Relaxed structures: Fm-3m NbN(100) on Cmcm YBO3(100)

12 cells of NbN(100) on 2 of YBO3(100), with [010] along [001]; the film is strained by +0.1% and −1.3% in the plane and +0.5% along its normal. The learned potential PET-MAD placed the film on the substrate, for up to three pairs of terminations. DFT then relaxed up to 6 Å on each side of the interface, with the rest of the substrate held and the rest of the film rigid, and the same atoms of each slab alone.

The strained slab of Fm-3m NbN(100) alone (72 N and 72 Nb atoms), relaxed in r2SCAN+rVV10:
144
Lattice="0 8.8158 0 -13.0382 0 0 0 0 25.6" pbc="T T F"
N -9.886 1.111 7.093
N -5.541 1.111 7.091
N -1.195 1.111 7.094
N -12.06 3.275 7.095
N -7.714 3.276 7.097
N -3.368 3.276 7.096
N -9.887 5.519 7.093
N -5.541 5.519 7.094
N -1.195 5.519 7.091
N -12.06 7.684 7.097
N -7.714 7.683 7.095
N -3.369 7.684 7.096
Nb -12.058 1.065 7.438
Nb -7.712 1.065 7.438
Nb -3.368 1.065 7.438
Nb -9.888 3.325 7.44
Nb -5.54 3.324 7.441
Nb -1.194 3.324 7.44
Nb -12.06 5.473 7.438
Nb -7.714 5.473 7.438
Nb -3.366 5.473 7.438
Nb -9.885 7.732 7.44
Nb -5.541 7.733 7.44
Nb -1.195 7.732 7.441
Nb -9.893 0.961 9.399
Nb -5.546 0.961 9.398
Nb -1.2 0.961 9.399
Nb -12.06 3.418 9.402
Nb -7.714 3.418 9.403
Nb -3.369 3.418 9.402
Nb -9.892 5.368 9.399
Nb -5.546 5.369 9.4
Nb -1.2 5.369 9.398
Nb -12.06 7.826 9.403
Nb -7.714 7.825 9.402
Nb -3.367 7.826 9.402
N -12.064 1.216 9.527
N -7.718 1.215 9.526
N -3.372 1.215 9.526
N -9.887 3.163 9.526
N -5.541 3.163 9.527
N -1.195 3.163 9.525
N -12.064 5.623 9.526
N -7.718 5.623 9.527
N -3.372 5.623 9.526
N -9.887 7.571 9.526
N -5.54 7.572 9.525
N -1.194 7.571 9.527
N -9.89 0.986 11.642
N -5.544 0.985 11.641
N -1.199 0.985 11.642
N -12.058 3.412 11.639
N -7.712 3.412 11.64
N -3.366 3.411 11.64
N -9.891 5.394 11.642
N -5.545 5.393 11.643
N -1.199 5.393 11.642
N -12.058 7.82 11.64
N -7.712 7.82 11.639
N -3.366 7.819 11.64
Nb -12.064 1.219 11.77
Nb -7.717 1.218 11.77
Nb -3.372 1.218 11.77
Nb -9.884 3.181 11.763
Nb -5.538 3.179 11.763
Nb -1.192 3.18 11.763
Nb -12.064 5.626 11.77
Nb -7.718 5.627 11.77
Nb -3.372 5.626 11.77
Nb -9.884 7.588 11.763
Nb -5.538 7.588 11.763
Nb -1.192 7.588 11.763
N -12.09 1.075 13.894
Nb -9.917 1.075 13.894
N -7.744 1.075 13.894
Nb -5.571 1.075 13.894
N -3.398 1.075 13.894
Nb -1.225 1.075 13.894
Nb -12.09 3.28 13.894
N -9.917 3.28 13.894
Nb -7.744 3.28 13.894
N -5.571 3.28 13.894
Nb -3.398 3.28 13.894
N -1.225 3.28 13.894
N -12.09 5.483 13.894
Nb -9.917 5.483 13.894
N -7.744 5.483 13.894
Nb -5.571 5.483 13.894
N -3.398 5.483 13.894
Nb -1.225 5.483 13.894
Nb -12.09 7.687 13.894
N -9.917 7.687 13.894
Nb -7.744 7.687 13.894
N -5.571 7.687 13.894
Nb -3.398 7.687 13.894
N -1.225 7.687 13.894
N -9.915 1.078 16.061
N -5.569 1.078 16.061
N -1.223 1.078 16.061
N -12.088 3.282 16.061
N -7.742 3.282 16.061
N -3.396 3.282 16.061
N -9.915 5.486 16.061
N -5.569 5.486 16.061
N -1.223 5.486 16.061
N -12.088 7.69 16.061
N -7.742 7.69 16.061
N -3.396 7.69 16.061
Nb -12.086 1.079 16.258
Nb -7.74 1.079 16.258
Nb -3.394 1.079 16.258
Nb -9.913 3.283 16.258
Nb -5.567 3.283 16.258
Nb -1.221 3.283 16.258
Nb -12.086 5.487 16.258
Nb -7.74 5.487 16.258
Nb -3.394 5.487 16.258
Nb -9.913 7.691 16.258
Nb -5.567 7.691 16.258
Nb -1.221 7.691 16.258
Nb -9.908 1.076 18.183
Nb -5.562 1.076 18.183
Nb -1.216 1.076 18.183
Nb -12.081 3.28 18.183
Nb -7.735 3.28 18.183
Nb -3.389 3.28 18.183
Nb -9.908 5.484 18.183
Nb -5.562 5.484 18.183
Nb -1.216 5.484 18.183
Nb -12.081 7.688 18.183
Nb -7.735 7.688 18.183
Nb -3.389 7.688 18.183
N -12.08 1.077 18.463
N -7.734 1.077 18.463
N -3.388 1.077 18.463
N -9.907 3.281 18.463
N -5.561 3.281 18.463
N -1.215 3.281 18.463
N -12.08 5.485 18.463
N -7.734 5.485 18.463
N -3.388 5.485 18.463
N -9.907 7.689 18.463
N -5.561 7.689 18.463
N -1.215 7.689 18.463
